Relaxed structures: amorphous Al69Nb17Sc14 oxide

A learned potential made each cell by melting and quenching, and DFT then relaxed it at 0 K.

A cell of the glass, with its volume free (Al25Nb6O60Sc5), relaxed in r2SCAN+rVV10:
96
Lattice="10.2893 0 0 0 10.2893 0 0 0 10.2893" pbc="T T T"
O 8.849 1.868 0.409
Al 7.107 1.579 0.644
O 9.832 9.655 0.639
Al 0.978 8.33 0.682
O 10.062 6.962 0.835
O 2.081 9.797 0.812
Nb 6.437 7.137 1.004
O 2.654 5.331 1.098
O 6.079 2.982 1.199
O 3.747 1.204 1.28
O 9.999 4.291 1.448
O 1.087 2.154 1.471
O 7.747 5.659 1.51
O 4.759 7.356 1.736
O 7.206 0.37 1.91
Al 2.104 0.827 1.939
Al 9.639 2.526 1.985
Al 3.205 6.684 2.137
Al 4.701 2.354 2.197
O 1.89 7.807 2.218
Al 8.744 9.56 2.152
Sc 1.585 4.032 2.29
Al 7.036 4.195 2.264
O 7.361 8.187 2.605
Sc 9.369 6.495 2.667
O 8.028 2.869 2.835
O 3.491 3.366 2.988
O 9.274 0.778 3.143
O 9.846 8.459 3.119
O 5.855 4.797 3.363
O 1.524 0.263 3.513
Al 7.452 1.262 3.495
Al 1.227 8.81 3.49
O 5.602 1.753 3.645
O 0.252 2.952 3.747
O 0.765 5.505 3.726
O 3.297 5.963 3.732
Al 6.289 8.745 4.015
Al 4.271 4.536 4.115
O 8.511 5.276 4.129
Al 0.146 1.295 4.48
Al 9.928 4.394 4.605
O 4.6 9.369 4.57
O 7.06 10.221 4.68
O 2.032 8.068 4.834
Al 1.897 6.285 4.902
O 6.431 7.402 5.086
Sc 6.802 5.348 5.252
Nb 4.845 0.978 5.371
O 3.656 2.318 5.614
O 8.985 1.536 5.674
O 4.944 4.66 5.724
O 1.154 1.187 5.94
O 9.213 8.651 5.93
Al 3.236 8.786 5.911
O 2.585 5.252 6.116
O 7.549 3.7 6.208
O 0.474 6.307 6.227
O 10.259 3.896 6.277
O 3.44 0.11 6.545
Sc 8.1 10.188 6.592
O 5.984 1.319 6.823
Al 6.027 7.618 6.777
O 4.295 7.777 6.902
Nb 8.813 2.897 7.222
Al 3.945 4.633 7.203
Al 1.219 4.792 7.181
O 6.663 6.086 7.244
Nb 10.265 7.863 7.24
Nb 2.2 1.629 7.361
O 1.909 8.373 7.352
O 6.631 9.058 7.57
O 2.524 3.486 7.655
O 8.276 1.344 8.221
O 5.325 3.771 8.239
O 9.641 9.648 8.196
O 0.28 2.302 8.269
Al 5.386 2.026 8.352
Al 3.259 7.788 8.425
Al 6.617 4.954 8.544
O 3.551 5.914 8.508
O 9.326 6.951 8.493
O 3.792 1.488 8.737
O 8.207 4.169 8.778
O 1.633 0.459 8.908
O 0.906 5.069 8.928
Al 5.959 9.513 9.124
Nb 9.954 0.75 9.347
O 4.222 9.137 9.289
O 6.171 0.951 9.577
Al 2.301 5.75 9.735
O 2.067 7.502 9.793
Al 3.216 0.246 9.92
O 6.116 5.948 9.91
Sc 9.484 5.416 9.982
O 6.885 8.591 10.272

A cell of the glass, with its volume free (Al26Nb7O64Sc5), relaxed in r2SCAN+rVV10:
102
Lattice="10.3177 0 0 0 10.3177 0 0 0 10.3177" pbc="T T T"
O 3.811 2.341 0.003
O 7.595 2.612 0.14
O 4.53 6.908 0.486
O 4.023 9.717 0.589
Al 6.09 5.777 0.663
Al 5.501 8.62 0.802
O 6.915 7.323 0.991
O 9.76 7.273 0.953
O 6.854 10.239 1.12
O 4.873 4.353 1.212
O 1.518 0.144 1.284
Al 3.535 5.652 1.294
O 1.975 3.196 1.431
O 9.788 3.621 1.415
Al 3.761 2.831 1.716
O 1.857 5.889 1.724
Al 8.072 3.231 1.813
O 7.318 4.91 1.757
Sc 0.394 1.753 1.944
Al 0.773 4.565 2.066
Al 3.138 10.043 2.148
Nb 8.355 6.812 2.174
O 4.361 1.216 2.309
O 8.636 1.604 2.479
O 5.409 8.81 2.61
O 2.846 8.351 2.745
Nb 6.583 0.629 2.834
O 6.459 2.567 2.758
Sc 1.042 7.475 2.758
O 8.648 8.36 3.044
O 9.896 5.809 3.108
O 4.157 5.893 3.112
Sc 5.88 4.489 3.405
O 3.851 3.37 3.478
Al 4.348 7.707 3.51
O 1.2 4.027 3.705
O 7.031 6.329 3.73
O 2.7 0.409 3.854
O 0.219 1.037 3.924
O 8.588 3.667 3.962
Al 4.051 1.555 4.128
O 7.893 0.137 4.217
Al 2.78 4.77 4.19
O 5.482 0.374 4.398
O 1.979 6.458 4.438
O 0.426 8.658 4.439
Nb 8.933 1.874 4.648
Al 10.048 4.585 4.565
Al 8.956 9.056 4.651
Al 1.325 10.283 4.939
O 5.02 7.539 5.138
O 5.954 4.659 5.398
Nb 6.617 6.649 5.593
O 4.629 2.083 5.716
O 10.188 2.986 5.712
O 8.086 7.916 5.686
O 2.779 4.073 5.824
O 7.308 2.08 5.896
O 10.3 5.589 6.004
O 9.517 10.281 6.04
Al 5.912 0.789 6.121
Nb 1.24 7.271 6.061
O 2.198 9.012 6.133
O 1.779 1.153 6.264
Al 1.531 2.915 6.649
Al 4.138 3.375 6.741
Al 7.073 3.705 6.737
O 7.843 5.366 6.834
O 6.944 9.812 7.025
O 4.589 10.215 7.039
Al 2.844 0.004 7.149
O 10.256 7.989 7.202
O 2.349 6.356 7.271
Al 9.631 4.748 7.541
O 6.156 7.13 7.468
Nb 8.817 9.405 7.618
O 5.583 3.614 7.696
Al 5.521 8.801 7.775
O 2.984 2.712 7.882
O 8.487 3.343 7.951
O 0.751 3.805 8.026
Al 7.558 6.305 8.411
O 3.909 8.237 8.352
O 8.215 7.968 8.738
O 8.351 0.664 8.804
O 2.486 0.27 8.879
O 9.372 5.888 8.872
Nb 2.995 6.82 8.993
O 5.621 1.283 9.132
O 10.178 9.357 9.243
Al 8.928 2.291 9.285
O 6.565 5.246 9.434
O 6.04 9.083 9.446
Sc 2.02 3.28 9.524
Al 9.962 7.507 9.476
Sc 5.726 3.258 9.641
Al 6.901 0.282 9.716
Al 4.043 0.681 9.701
O 1.479 7.471 9.671
O 3.061 5.04 9.84
Al 1.027 0.137 9.877
O 0.24 1.772 9.94

A cell of the glass, with its volume free (Al26Nb6O63Sc6), relaxed in r2SCAN+rVV10:
101
Lattice="10.4694 0 0 0 10.4694 0 0 0 10.4694" pbc="T T T"
O 4.668 3.526 0.345
Nb 2.892 3.891 0.323
Al 5.836 7.371 0.281
O 0.927 4.881 0.441
O 2.068 9.906 0.511
O 4.529 0.774 0.603
O 10.316 8.534 0.569
O 3.399 5.872 0.726
Sc 8.352 8.795 0.896
Sc 0.201 3.055 1.068
O 6.204 9.354 1.098
O 9.669 1.27 1.214
O 6.977 3.959 1.541
Sc 0.146 6.546 1.46
O 8.396 6.83 1.771
O 5.456 6.949 1.968
O 1.899 7.692 1.951
O 6.881 1.336 2.115
O 2.134 3.41 2.102
O 9.523 4.393 2.174
Al 2.002 9.55 2.237
Nb 3.608 6.882 2.374
Sc 5.185 0.12 2.54
Al 8.554 0.888 2.522
Nb 7.994 5.279 2.646
O 8.372 9.605 2.798
Al 6.22 2.873 2.907
O 3.659 9.063 3.039
O 1.952 0.868 3.059
O 4.6 2.13 3.104
Al 2.877 2.381 3.298
O 2.951 5.498 3.385
O 0.041 6.582 3.49
O 0.621 9.395 3.475
O 6.28 4.768 3.73
O 9.444 1.302 4.034
Al 0.545 0.546 4.14
O 7.326 7.264 4.226
Al 7.589 8.974 4.241
Al 0.647 7.964 4.405
O 6.089 9.931 4.351
O 7.089 2.533 4.467
O 4.424 7.025 4.549
O 8.632 4.901 4.652
Al 5.985 6.295 4.667
Al 3.803 8.704 4.928
O 2.423 2.578 5.034
Al 10.029 5.824 5.056
Al 2.754 6.018 5.078
O 2.237 7.786 5.15
O 3.796 0.088 5.264
Al 7.214 4.074 5.339
O 1.126 5.198 5.445
O 10.017 7.492 5.706
Sc 8.251 1.29 5.841
O 8.289 9.595 5.798
O 0.921 0.467 5.877
Al 2.612 1.076 5.985
Al 5.463 10.372 5.975
O 6.112 5.304 6.132
Al 1.836 3.802 6.234
O 3.367 4.765 6.202
O 4.851 8.792 6.508
O 6.323 1.178 6.773
O 7.909 3.23 6.781
Al 8.999 8.331 6.853
O 0.499 3.021 7.075
Al 4.729 5.123 7.249
O 7.903 7.083 7.422
Al 0.61 1.284 7.549
O 9.221 1.346 7.721
O 2.519 1.445 7.66
Al 6.519 2.612 7.849
O 9.908 5.179 7.939
O 4.133 6.663 7.899
Al 9.354 3.463 8.022
O 5.253 3.744 8.146
Al 4.281 8.524 8.206
O 10.052 8.731 8.188
O 2.621 9.267 8.469
O 5.18 10.088 8.737
O 7.766 4.205 9.023
O 2.489 4.804 9.018
Nb 8.046 6.151 9.027
O 0.576 0.441 9.158
Al 0.634 5.504 9.234
O 1.559 7.065 9.386
Al 3.263 6.468 9.478
Nb 0.919 8.927 9.473
Sc 2.936 0.645 9.617
O 6.593 2.094 9.578
O 9.834 2.861 9.679
Al 9.439 1.12 9.774
O 7.354 7.823 9.919
O 4.354 7.883 9.947
O 6.234 5.739 10.016
O 9.579 6.279 10.076
O 8.116 10.432 10.056
Nb 6.13 0.282 10.165
Al 6.319 3.93 10.208
O 2.03 2.326 10.282

A cell of the glass, with its volume free (Al25Nb6O60Sc5), relaxed in r2SCAN+rVV10:
96
Lattice="10.2176 0 0 0 10.2176 0 0 0 10.2176" pbc="T T T"
O 6.367 2.139 0.194
Nb 5.611 3.792 0.221
O 10.11 6.245 0.388
O 9.964 1.136 0.609
Al 3.018 2.615 0.624
O 9.324 3.794 0.649
Al 5.934 0.508 0.719
O 7.525 10.053 0.655
O 4.363 5.395 0.818
Al 8.54 5.457 0.839
Sc 3.662 8.194 0.792
O 1.955 4.034 0.926
Al 1.384 0.577 1.023
O 2.289 6.695 1.033
O 1.695 9.077 0.966
O 6.778 4.971 1.233
Al 0.592 7.586 1.341
O 9.272 8.572 1.307
Al 8.97 0.059 1.738
O 4.485 3.062 1.704
O 5.516 7.711 1.697
O 2.693 1.436 1.96
Al 0.218 4.215 2.095
Al 2.804 5.363 2.109
Al 5.551 6.013 2.176
O 5.492 0.5 2.456
O 9.035 5.346 2.579
O 3.562 8.95 2.678
O 0.642 0.234 2.868
O 8.419 1.075 3.149
O 0.773 7.719 3.14
Al 5.303 8.825 3.08
O 1.453 5.004 3.171
O 4.079 5.785 3.237
Al 1.894 9.106 3.156
Nb 4.059 1.96 3.371
O 0.233 2.913 3.393
O 6.997 9.18 3.586
Al 6.77 0.787 3.787
O 6.441 5.988 3.779
O 5.978 2.49 3.971
Al 8.185 5.786 4.041
O 3.108 3.228 4.248
Nb 9.988 1.257 4.457
Al 1.435 3.779 4.499
O 3.947 0.672 4.713
O 5.01 8.033 4.741
Al 4.782 6.144 4.831
O 8.753 7.279 4.756
Al 0.227 7.979 4.859
O 1.997 8.89 4.916
Al 6.488 3.668 5.216
O 8.086 4.404 5.151
O 9.88 9.742 5.204
Sc 7.199 8.463 5.405
O 6.331 0.374 5.525
O 1.032 2.205 5.699
Al 3.465 8.38 5.661
O 8.622 1.901 5.754
O 5.128 4.661 5.753
O 0.904 4.826 5.857
O 3.291 6.641 5.866
Al 4.715 0.695 6.368
Sc 9.446 3.87 6.649
O 0.307 7.646 6.635
O 6.216 2.755 6.753
Al 2.111 5.744 6.789
O 6.503 6.973 6.769
O 4.051 9.341 7.028
O 8.197 9.654 6.96
O 3.655 2.017 7.067
Nb 7.425 1.162 7.211
Al 4.667 3.713 7.289
Al 9.931 9.197 7.259
O 0.988 0.219 7.559
O 3.121 4.525 7.57
Nb 1.836 1.786 7.769
O 8.833 5.118 7.902
O 5.756 0.595 7.968
O 0.505 2.999 8.368
O 1.644 6.305 8.396
Nb 6.273 6.66 8.53
O 8.385 1.976 8.561
O 5.787 4.718 8.633
Sc 9.921 6.62 8.555
Al 5.035 9.235 8.564
O 6.67 8.564 8.917
O 9.489 8.59 8.874
O 4.51 7.367 8.967
O 3.951 3.3 9.485
Sc 2.856 5.271 9.538
O 2.142 1.436 9.721
Al 9.58 2.498 9.74
O 7.776 6.681 9.871
Al 8.144 8.552 10.056
O 4.583 9.883 10.155

A cell of the glass, with its volume free (Al26Nb7O64Sc5), relaxed in r2SCAN+rVV10:
102
Lattice="10.521 0 0 0 10.521 0 0 0 10.521" pbc="T T T"
O 0.153 0.439 -0.001
O 10.068 6.025 0.148
O 9.281 3.3 0.194
O 9.094 8.996 0.216
O 1.294 3.697 0.452
O 6.557 2.469 0.927
Al 9.811 7.603 0.925
O 3.903 5.241 0.989
O 6.906 5.438 1.007
O 8.194 0.643 1.086
Al 2.858 6.642 1.237
Nb 5.045 3.706 1.255
O 2.449 0.392 1.526
Nb 0.184 4.679 1.451
Al 9.885 10.291 1.476
O 0.586 8.676 1.596
Nb 8.393 2.574 1.655
O 6.11 10.032 1.778
O 3.847 2.526 1.893
O 3.41 8.107 1.947
O 1.472 6.013 2.008
O 10.096 1.611 2.311
Al 2.127 9.326 2.32
O 8.933 7.154 2.402
Al 7.453 6.195 2.547
O 9.065 4.086 2.621
Al 7.511 10.412 2.906
Al 3.311 1.265 3.027
O 5.81 3.925 2.971
O 9.136 9.696 3.029
O 5.802 6.849 3.131
O 1.108 3.937 3.157
Sc 5.006 8.729 3.247
O 7.453 1.659 3.417
O 3.516 10.081 3.506
Al 0.571 2.324 3.608
Al 10.102 8.212 3.677
O 1.165 9.26 3.87
Al 6.099 2.544 4.043
Al 1.761 5.41 3.978
O 3.596 5.375 4.002
O 1.937 1.392 4.103
O 0.45 6.652 4.103
O 7.49 5.514 4.171
O 6.673 9.518 4.219
O 4.636 1.718 4.398
Nb 5.433 5.407 4.487
O 10.08 2.791 4.981
O 4.052 8.51 5.163
Sc 8.38 4.079 5.279
Nb 2.441 9.885 5.27
O 6.29 3.676 5.375
O 9.646 8.107 5.49
O 1.44 5.255 5.751
Al 0.062 6.537 5.865
Al 7.06 9.739 5.878
O 0.613 0.417 6.145
Al 4.787 1.431 6.175
O 5.315 6.137 6.152
O 9.189 5.47 6.409
O 1.544 8.606 6.361
O 3.396 0.437 6.488
O 6.348 0.728 6.49
Al 4.8 7.755 6.54
Al 10.195 9.428 6.517
O 8.61 10.289 6.461
Nb 10.462 2.111 6.725
O 8.465 2.583 6.78
O 1.764 2.836 6.846
O 6.385 8.505 6.984
Al 1.386 4.713 7.403
O 4.707 2.664 7.466
Al 7.875 1.065 7.615
O 0.585 6.363 7.795
O 3.687 7.859 7.82
Al 3.053 2.759 8.084
O 0.01 3.764 8.21
O 10.423 9.039 8.243
O 9.722 1.178 8.354
O 2.827 4.524 8.43
Sc 9.215 5.427 8.413
Sc 1.696 8.042 8.359
Al 6.084 3.231 8.554
Al 7.062 8.483 8.639
O 7.263 4.547 8.697
O 7.806 10.082 8.895
O 6.867 1.733 8.993
O 7.882 7.016 9.088
O 2.326 1.75 9.307
Al 9.608 10.072 9.38
O 5.179 6.528 9.467
Al 4.162 8.12 9.506
Al 3.821 5.358 9.627
O 5.733 9.024 9.735
O 2.843 9.353 9.687
Sc 0.354 2.308 9.815
O 4.947 3.869 9.765
Al 6.756 5.84 9.824
O 2.752 6.844 9.994
Al 2.9 0.439 10.343
O 4.669 0.826 10.333
Nb 6.382 0.291 10.467

A cell of the glass, with its volume free (Al25Nb6O60Sc5), relaxed in r2SCAN+rVV10:
96
Lattice="10.3239 0 0 0 10.3239 0 0 0 10.3239" pbc="T T T"
O 1.51 1.469 0.083
Sc 5.508 8.158 0.079
O 7.522 8.655 0.09
O 9.234 1.537 0.229
Al 4.38 3.409 0.225
O 2.759 3.995 0.325
O 0.224 3.87 0.411
Al 6.619 5.517 0.628
Nb 1.442 7.867 0.575
Al 8.901 3.378 0.837
O 10.217 9.105 0.789
O 4.15 1.812 1.005
O 8.285 5.161 1.048
O 5.671 4.128 1.118
O 3.204 7.989 1.127
Al 5.689 0.903 1.175
O 5.049 9.648 1.43
Al 8.61 8.765 1.452
Al 2.491 1.551 1.58
O 6 6.862 1.643
Sc 1.551 4.639 1.801
O 0.982 6.892 2.152
Al 3.652 9.14 2.383
O 2.275 0.019 2.497
O 6.562 1.519 2.514
O 8.478 3.058 2.645
Al 8.74 5.77 2.629
O 8.655 7.492 2.625
O 8.556 10.002 2.615
O 1.84 2.76 2.691
Sc 6.216 3.457 3.036
O 10.202 4.92 3.208
Al 8.247 1.253 3.258
Al 6.159 6.769 3.391
O 4.308 3.047 3.531
O 2.452 5.19 3.558
O 7.331 5.342 3.574
O 4.237 8.271 3.73
Al 1.053 0.577 3.949
O 9.966 1.642 3.878
Al 0.959 6.322 3.88
Al 9.744 3.445 4.204
O 5.13 5.656 4.294
Sc 8.643 8.878 4.426
O 6.722 8.079 4.464
Nb 2.851 3.228 4.575
O 0.423 9.443 4.69
Al 3.55 6.202 4.84
O 7.795 0.444 4.865
O 2.397 1.225 4.882
O 9.859 6.874 4.896
O 2.103 7.24 4.87
O 6.592 2.874 4.97
Al 5.215 8.72 5.106
O 0.869 3.416 5.287
O 5.083 0.107 5.564
Sc 6.757 4.774 5.593
Al 6.503 1.26 5.659
O 8.888 4.437 5.655
O 3.093 4.736 5.833
Al 1.344 8.481 5.845
O 4.535 7.42 6.146
Al 3.487 0.729 6.249
O 3.865 2.491 6.298
Nb 9.241 6.358 6.64
O 8.705 8.459 6.562
O 2.517 9.539 6.634
O 7.369 6.262 6.801
Al 0.395 3.497 6.964
O 5.321 4.844 7.098
O 0.848 7.495 7.208
O 6.706 1.495 7.431
Al 3.682 3.946 7.413
O 0.226 5.149 7.544
O 9.556 2.385 7.684
Nb 5.084 6.606 7.815
O 1.857 3.275 8.031
O 3.96 0.493 8.093
O 3.273 5.665 8.123
Al 1.572 6.181 8.118
O 6.281 8.392 8.121
Nb 8.143 8.558 8.394
Al 2.99 9.365 8.35
Al 5.284 1.509 8.53
O 8.992 6.99 8.677
Nb 8.225 1.774 8.824
O 4.576 3.091 8.846
O 9.188 10.215 8.764
O 3.961 8.006 8.883
O 5.947 6.21 9.505
O 1.62 9.391 9.467
Al 1.477 3.128 9.737
O 7.828 3.343 9.665
O 1.308 6.413 9.837
O 6.336 1.032 9.868
Al 0.198 0.217 10.044
